Relaxed structures from a DFT study of Rh(C2H4) adsorbed on Si-terminated MnP-type RhSi(011) (axes b < a < c)

They can include metastable forms and reference structures, such as a clean host or a free molecule. Learned potentials proposed many of the starting structures, and made any amorphous part.

A slab (C2H4Rh49Si48), relaxed in rev-vdW-DF2 with the first 48 atoms held:
103
Lattice="13.2151 0 0 -5.5688 11.9845 0 0 0 25" pbc="T T F"
Si 12.645 1.027 6
Si 5.431 1.414 6
Si 7.949 4.023 6
Si 0.735 4.41 6
Si 3.253 7.019 6
Si 9.255 7.406 6
Si -1.443 10.016 6
Si 4.559 10.403 6
Rh 10.353 0.718 6.726
Rh 1.421 2.201 6.726
Rh 5.657 3.714 6.726
Rh 9.94 5.197 6.726
Rh 0.961 6.71 6.726
Rh 5.244 8.194 6.726
Rh -3.735 9.707 6.726
Rh 0.548 11.19 6.726
Rh 3.475 0.243 6.992
Rh 7.711 1.756 6.992
Rh -1.221 3.239 6.992
Rh 3.015 4.752 6.992
Rh 7.298 6.235 6.992
Rh -1.681 7.748 6.992
Rh 2.602 9.231 6.992
Rh 6.838 10.744 6.992
Si 3.701 2.543 7.718
Si 9.702 2.93 7.718
Si -0.995 5.539 7.718
Si 5.006 5.926 7.718
Si 7.524 8.535 7.718
Si 0.31 8.922 7.718
Si 2.828 11.531 7.718
Si -4.386 11.918 7.718
Si 0.161 2.173 8.795
Si 6.162 2.559 8.795
Si 8.68 5.169 8.795
Si 1.466 5.556 8.795
Si 3.984 8.165 8.795
Si -3.23 8.552 8.795
Si -0.712 11.161 8.795
Si 5.289 11.548 8.795
Rh 6.848 0.35 9.521
Rh 11.084 1.863 9.521
Rh 2.152 3.346 9.521
Rh 6.388 4.859 9.521
Rh -2.544 6.343 9.521
Rh 1.692 7.856 9.521
Rh 5.975 9.339 9.521
Rh -3.004 10.852 9.521
Rh 4.223 1.395 9.736
Rh 8.454 2.935 9.749
Rh -0.472 4.392 9.727
Rh 3.745 5.915 9.731
Rh 8.041 7.38 9.738
Rh -0.948 8.912 9.742
Rh 3.349 10.381 9.736
Rh 7.57 11.906 9.735
Si 9.129 0.707 10.477
Si 1.93 1.083 10.483
Si 4.423 3.706 10.482
Si 10.473 4.076 10.495
Si -0.258 6.697 10.491
Si 5.747 7.075 10.491
Si 8.258 9.691 10.492
Si 1.061 10.069 10.491
Si 6.983 3.784 11.643
Si 9.437 6.461 11.586
Si -2.372 9.804 11.648
Si 5.618 0.467 11.663
Si 11.709 0.795 11.663
Si 0.922 3.464 11.656
Si 2.325 6.804 11.67
Si 4.748 9.452 11.667
Rh -1.696 7.578 12.235
Rh 3.319 0.178 12.272
Rh 7.713 1.577 12.259
Rh -1.383 3.169 12.28
Rh 3.018 4.589 12.265
Rh 7.145 6.142 12.314
Rh 2.446 9.16 12.284
Rh 6.844 10.566 12.267
Rh 0.717 1.173 12.502
Rh 5.014 2.645 12.503
Rh 9.183 4.161 12.467
Rh 0.325 5.632 12.506
Rh 4.557 7.165 12.519
Rh -0.151 10.16 12.512
Rh 4.149 11.631 12.5
Rh 8.856 8.664 12.563
Si 9.937 1.958 13.042
Si 2.71 2.356 13.05
Si 1.844 11.34 13.046
Si 5.237 4.942 13.074
Si 0.541 7.935 13.062
Si 6.552 8.344 13.071
Si -4.142 10.96 13.055
Si -1.873 5.258 13.246
Rh 9.524 6.352 14.025
H -3.683 8.78 15.338
H -1.596 7.408 15.491
C 9.485 7.744 15.68
C -2.559 6.974 15.77
H 8.601 7.485 16.27
H -2.506 6.117 16.447

A slab (C2H4Rh49Si48), relaxed in rev-vdW-DF2 with the first 48 atoms held:
103
Lattice="13.2151 0 0 -5.5688 11.9845 0 0 0 25" pbc="T T F"
Si 12.645 1.027 6
Si 5.431 1.414 6
Si 7.949 4.023 6
Si 0.735 4.41 6
Si 3.253 7.019 6
Si 9.255 7.406 6
Si -1.443 10.016 6
Si 4.559 10.403 6
Rh 10.353 0.718 6.726
Rh 1.421 2.201 6.726
Rh 5.657 3.714 6.726
Rh 9.94 5.197 6.726
Rh 0.961 6.71 6.726
Rh 5.244 8.194 6.726
Rh -3.735 9.707 6.726
Rh 0.548 11.19 6.726
Rh 3.475 0.243 6.992
Rh 7.711 1.756 6.992
Rh -1.221 3.239 6.992
Rh 3.015 4.752 6.992
Rh 7.298 6.235 6.992
Rh -1.681 7.748 6.992
Rh 2.602 9.231 6.992
Rh 6.838 10.744 6.992
Si 3.701 2.543 7.718
Si 9.702 2.93 7.718
Si -0.995 5.539 7.718
Si 5.006 5.926 7.718
Si 7.524 8.535 7.718
Si 0.31 8.922 7.718
Si 2.828 11.531 7.718
Si -4.386 11.918 7.718
Si 0.161 2.173 8.795
Si 6.162 2.559 8.795
Si 8.68 5.169 8.795
Si 1.466 5.556 8.795
Si 3.984 8.165 8.795
Si -3.23 8.552 8.795
Si -0.712 11.161 8.795
Si 5.289 11.548 8.795
Rh 6.848 0.35 9.521
Rh 11.084 1.863 9.521
Rh 2.152 3.346 9.521
Rh 6.388 4.859 9.521
Rh -2.544 6.343 9.521
Rh 1.692 7.856 9.521
Rh 5.975 9.339 9.521
Rh -3.004 10.852 9.521
Rh 4.217 1.39 9.743
Rh 8.441 2.922 9.731
Rh -0.472 4.389 9.734
Rh 3.753 5.923 9.741
Rh 8.05 7.382 9.731
Rh -0.951 8.916 9.729
Rh 3.35 10.381 9.734
Rh 7.567 11.92 9.702
Si 8.265 9.713 10.419
Si 9.121 0.707 10.477
Si 1.929 1.069 10.501
Si 4.429 3.705 10.484
Si 10.45 4.073 10.484
Si -0.264 6.701 10.476
Si 5.757 7.077 10.518
Si 1.054 10.073 10.481
Si 11.704 0.799 11.638
Si 5.59 0.461 11.672
Si 0.923 3.452 11.668
Si 7.004 3.801 11.669
Si 9.43 6.42 11.652
Si 2.334 6.791 11.672
Si 4.756 9.433 11.681
Si -2.42 9.79 11.682
Rh 6.824 10.567 12.12
Rh -1.683 7.565 12.239
Rh 3.29 0.144 12.306
Rh 7.702 1.579 12.253
Rh -1.379 3.163 12.269
Rh 3.018 4.577 12.268
Rh 7.122 6.158 12.289
Rh 2.442 9.161 12.262
Rh 8.812 8.578 12.367
Rh 0.704 1.151 12.506
Rh 5.008 2.639 12.503
Rh 9.237 4.157 12.509
Rh 0.325 5.635 12.494
Rh -0.168 10.152 12.497
Rh 4.14 11.627 12.496
Rh 4.556 7.188 12.553
Si 9.936 1.941 13.037
Si -1.977 5.34 13.044
Si 0.543 7.942 13.028
Si 1.832 11.334 13.035
Si 2.703 2.331 13.056
Si 5.242 4.947 13.064
Si 6.573 8.363 13.2
Si -4.212 10.89 13.171
Rh 7.608 9.815 14.697
H -3.373 8.797 15.871
H 8.472 7.57 15.966
C 8.78 8.615 16.055
C 8.006 9.534 16.775
H -4.766 10.456 17.164
H 7.073 9.224 17.257

A slab (C2H4Rh49Si48), relaxed in rev-vdW-DF2 with the first 48 atoms held:
103
Lattice="13.2151 0 0 -5.5688 11.9845 0 0 0 25" pbc="T T F"
Si 12.645 1.027 6
Si 5.431 1.414 6
Si 7.949 4.023 6
Si 0.735 4.41 6
Si 3.253 7.019 6
Si 9.255 7.406 6
Si -1.443 10.016 6
Si 4.559 10.403 6
Rh 10.353 0.718 6.726
Rh 1.421 2.201 6.726
Rh 5.657 3.714 6.726
Rh 9.94 5.197 6.726
Rh 0.961 6.71 6.726
Rh 5.244 8.194 6.726
Rh -3.735 9.707 6.726
Rh 0.548 11.19 6.726
Rh 3.475 0.243 6.992
Rh 7.711 1.756 6.992
Rh -1.221 3.239 6.992
Rh 3.015 4.752 6.992
Rh 7.298 6.235 6.992
Rh -1.681 7.748 6.992
Rh 2.602 9.231 6.992
Rh 6.838 10.744 6.992
Si 3.701 2.543 7.718
Si 9.702 2.93 7.718
Si -0.995 5.539 7.718
Si 5.006 5.926 7.718
Si 7.524 8.535 7.718
Si 0.31 8.922 7.718
Si 2.828 11.531 7.718
Si -4.386 11.918 7.718
Si 0.161 2.173 8.795
Si 6.162 2.559 8.795
Si 8.68 5.169 8.795
Si 1.466 5.556 8.795
Si 3.984 8.165 8.795
Si -3.23 8.552 8.795
Si -0.712 11.161 8.795
Si 5.289 11.548 8.795
Rh 6.848 0.35 9.521
Rh 11.084 1.863 9.521
Rh 2.152 3.346 9.521
Rh 6.388 4.859 9.521
Rh -2.544 6.343 9.521
Rh 1.692 7.856 9.521
Rh 5.975 9.339 9.521
Rh -3.004 10.852 9.521
Rh 4.223 1.395 9.735
Rh 8.442 2.917 9.733
Rh -0.473 4.392 9.739
Rh 8.051 7.39 9.728
Rh -0.952 8.911 9.729
Rh 3.342 10.379 9.729
Rh 7.568 11.907 9.737
Rh 3.761 5.936 9.764
Si 9.133 0.696 10.501
Si 1.934 1.079 10.486
Si 4.434 3.703 10.481
Si 10.446 4.077 10.483
Si -0.278 6.7 10.476
Si 5.785 7.081 10.491
Si 8.255 9.697 10.495
Si 1.044 10.075 10.492
Si 2.27 6.758 11.633
Si 4.748 9.46 11.582
Si 5.622 0.467 11.672
Si 11.698 0.796 11.663
Si 0.916 3.457 11.663
Si 7.005 3.8 11.671
Si 9.43 6.452 11.659
Si -2.377 9.797 11.668
Rh 3.318 0.173 12.278
Rh 7.722 1.576 12.264
Rh -1.385 3.165 12.268
Rh 3.003 4.556 12.262
Rh 7.127 6.184 12.282
Rh -1.685 7.577 12.254
Rh 2.44 9.134 12.277
Rh 6.836 10.579 12.261
Rh 4.458 7.144 12.434
Rh 0.715 1.173 12.497
Rh 5.024 2.649 12.5
Rh 9.228 4.164 12.502
Rh 0.311 5.637 12.505
Rh 8.851 8.621 12.502
Rh -0.147 10.165 12.529
Rh 4.148 11.629 12.593
Si -1.995 5.344 13.046
Si 0.517 7.944 13.048
Si -4.165 10.934 13.046
Si 9.943 1.955 13.069
Si 2.713 2.342 13.055
Si 5.232 4.971 13.061
Si 1.853 11.33 13.079
Si 6.615 8.312 13.21
Rh 4.779 9.338 14.045
H 3.165 7.442 15.225
C 3.701 8.321 15.594
H 5.604 7.295 15.782
C 5.071 8.242 15.899
H 3.072 9.089 16.055
H 5.537 8.952 16.589

A slab (C2H4Rh49Si48), relaxed in rev-vdW-DF2 with the first 48 atoms held:
103
Lattice="13.2151 0 0 -5.5688 11.9845 0 0 0 25" pbc="T T F"
Si 12.645 1.027 6
Si 5.431 1.414 6
Si 7.949 4.023 6
Si 0.735 4.41 6
Si 3.253 7.019 6
Si 9.255 7.406 6
Si -1.443 10.016 6
Si 4.559 10.403 6
Rh 10.353 0.718 6.726
Rh 1.421 2.201 6.726
Rh 5.657 3.714 6.726
Rh 9.94 5.197 6.726
Rh 0.961 6.71 6.726
Rh 5.244 8.194 6.726
Rh -3.735 9.707 6.726
Rh 0.548 11.19 6.726
Rh 3.475 0.243 6.992
Rh 7.711 1.756 6.992
Rh -1.221 3.239 6.992
Rh 3.015 4.752 6.992
Rh 7.298 6.235 6.992
Rh -1.681 7.748 6.992
Rh 2.602 9.231 6.992
Rh 6.838 10.744 6.992
Si 3.701 2.543 7.718
Si 9.702 2.93 7.718
Si -0.995 5.539 7.718
Si 5.006 5.926 7.718
Si 7.524 8.535 7.718
Si 0.31 8.922 7.718
Si 2.828 11.531 7.718
Si -4.386 11.918 7.718
Si 0.161 2.173 8.795
Si 6.162 2.559 8.795
Si 8.68 5.169 8.795
Si 1.466 5.556 8.795
Si 3.984 8.165 8.795
Si -3.23 8.552 8.795
Si -0.712 11.161 8.795
Si 5.289 11.548 8.795
Rh 6.848 0.35 9.521
Rh 11.084 1.863 9.521
Rh 2.152 3.346 9.521
Rh 6.388 4.859 9.521
Rh -2.544 6.343 9.521
Rh 1.692 7.856 9.521
Rh 5.975 9.339 9.521
Rh -3.004 10.852 9.521
Rh 4.23 1.392 9.734
Rh 8.44 2.923 9.72
Rh -0.474 4.391 9.739
Rh 3.756 5.921 9.741
Rh 8.046 7.385 9.732
Rh -0.953 8.911 9.728
Rh 3.348 10.369 9.719
Rh 7.568 11.905 9.739
Si 9.117 0.71 10.458
Si 1.94 1.077 10.482
Si 4.439 3.696 10.474
Si 10.443 4.078 10.484
Si -0.278 6.701 10.478
Si 5.776 7.066 10.494
Si 8.254 9.69 10.501
Si 1.045 10.089 10.492
Si 11.708 0.811 11.647
Si 2.269 6.739 11.62
Si 4.735 9.427 11.564
Si 5.676 0.413 11.742
Si 0.914 3.449 11.663
Si 7.016 3.792 11.662
Si 9.424 6.457 11.668
Si -2.38 9.777 11.674
Rh 7.722 1.572 12.221
Rh 3.015 4.549 12.248
Rh 2.42 9.084 12.224
Rh 3.327 0.154 12.267
Rh -1.391 3.156 12.263
Rh 7.117 6.183 12.3
Rh -1.682 7.567 12.255
Rh 6.824 10.581 12.251
Rh 0.724 1.165 12.5
Rh 5.032 2.624 12.488
Rh 9.232 4.165 12.503
Rh 0.312 5.624 12.498
Rh 4.469 7.127 12.452
Rh 8.821 8.626 12.519
Rh -0.141 10.143 12.507
Rh 4.146 11.629 12.463
Si 2.726 2.332 13.037
Si -4.16 10.931 13.047
Si 9.915 1.928 13.063
Si 5.237 4.938 13.054
Si -1.995 5.338 13.052
Si 0.543 7.93 13.082
Si 6.568 8.312 13.278
Si 1.902 11.302 13.342
Rh 4.599 9.377 13.928
C 2.307 11.129 15.212
C 3.791 10.731 15.297
H 4.453 11.591 15.46
H 1.657 10.342 15.624
H 7.674 0.083 15.756
H 3.976 9.965 16.09

A slab (C2H4Rh49Si48), relaxed in rev-vdW-DF2 with the first 48 atoms held:
103
Lattice="13.2151 0 0 -5.5688 11.9845 0 0 0 25" pbc="T T F"
Si 12.645 1.027 6
Si 5.431 1.414 6
Si 7.949 4.023 6
Si 0.735 4.41 6
Si 3.253 7.019 6
Si 9.255 7.406 6
Si -1.443 10.016 6
Si 4.559 10.403 6
Rh 10.353 0.718 6.726
Rh 1.421 2.201 6.726
Rh 5.657 3.714 6.726
Rh 9.94 5.197 6.726
Rh 0.961 6.71 6.726
Rh 5.244 8.194 6.726
Rh -3.735 9.707 6.726
Rh 0.548 11.19 6.726
Rh 3.475 0.243 6.992
Rh 7.711 1.756 6.992
Rh -1.221 3.239 6.992
Rh 3.015 4.752 6.992
Rh 7.298 6.235 6.992
Rh -1.681 7.748 6.992
Rh 2.602 9.231 6.992
Rh 6.838 10.744 6.992
Si 3.701 2.543 7.718
Si 9.702 2.93 7.718
Si -0.995 5.539 7.718
Si 5.006 5.926 7.718
Si 7.524 8.535 7.718
Si 0.31 8.922 7.718
Si 2.828 11.531 7.718
Si -4.386 11.918 7.718
Si 0.161 2.173 8.795
Si 6.162 2.559 8.795
Si 8.68 5.169 8.795
Si 1.466 5.556 8.795
Si 3.984 8.165 8.795
Si -3.23 8.552 8.795
Si -0.712 11.161 8.795
Si 5.289 11.548 8.795
Rh 6.848 0.35 9.521
Rh 11.084 1.863 9.521
Rh 2.152 3.346 9.521
Rh 6.388 4.859 9.521
Rh -2.544 6.343 9.521
Rh 1.692 7.856 9.521
Rh 5.975 9.339 9.521
Rh -3.004 10.852 9.521
Rh 4.22 1.393 9.745
Rh 8.441 2.923 9.731
Rh -0.472 4.39 9.736
Rh 3.755 5.925 9.744
Rh 8.051 7.387 9.734
Rh -0.95 8.915 9.731
Rh 3.354 10.382 9.735
Rh 7.565 11.918 9.714
Si 8.258 9.716 10.428
Si 9.119 0.714 10.468
Si 1.938 1.069 10.496
Si 4.429 3.707 10.486
Si 10.453 4.073 10.487
Si -0.262 6.701 10.478
Si 5.762 7.074 10.516
Si 1.058 10.071 10.483
Si 11.713 0.808 11.638
Si 5.6 0.461 11.672
Si 0.929 3.462 11.67
Si 7.012 3.796 11.669
Si 9.434 6.422 11.653
Si 2.334 6.794 11.673
Si 4.769 9.428 11.673
Si -2.406 9.791 11.679
Rh -1.682 7.569 12.242
Rh 6.843 10.585 12.155
Rh 3.3 0.144 12.307
Rh 7.708 1.578 12.256
Rh -1.37 3.163 12.277
Rh 3.025 4.583 12.275
Rh 7.13 6.152 12.291
Rh 2.451 9.16 12.268
Rh 8.823 8.595 12.389
Rh 0.719 1.156 12.498
Rh 5.014 2.638 12.505
Rh 9.245 4.152 12.511
Rh 0.327 5.64 12.499
Rh 4.562 7.186 12.55
Rh -0.159 10.153 12.501
Rh 4.144 11.623 12.469
Si 9.942 1.937 13.035
Si -1.974 5.342 13.048
Si 0.548 7.944 13.034
Si 1.841 11.333 13.036
Si 2.709 2.338 13.054
Si 5.249 4.943 13.062
Si 6.58 8.336 13.199
Si -4.18 10.893 13.178
Rh 7.675 9.709 14.713
H 5.223 10.673 15.43
H 12.065 0.014 15.555
C 6.233 10.954 15.739
C 6.945 10.185 16.668
H 6.506 9.28 17.096
H 7.777 10.618 17.231
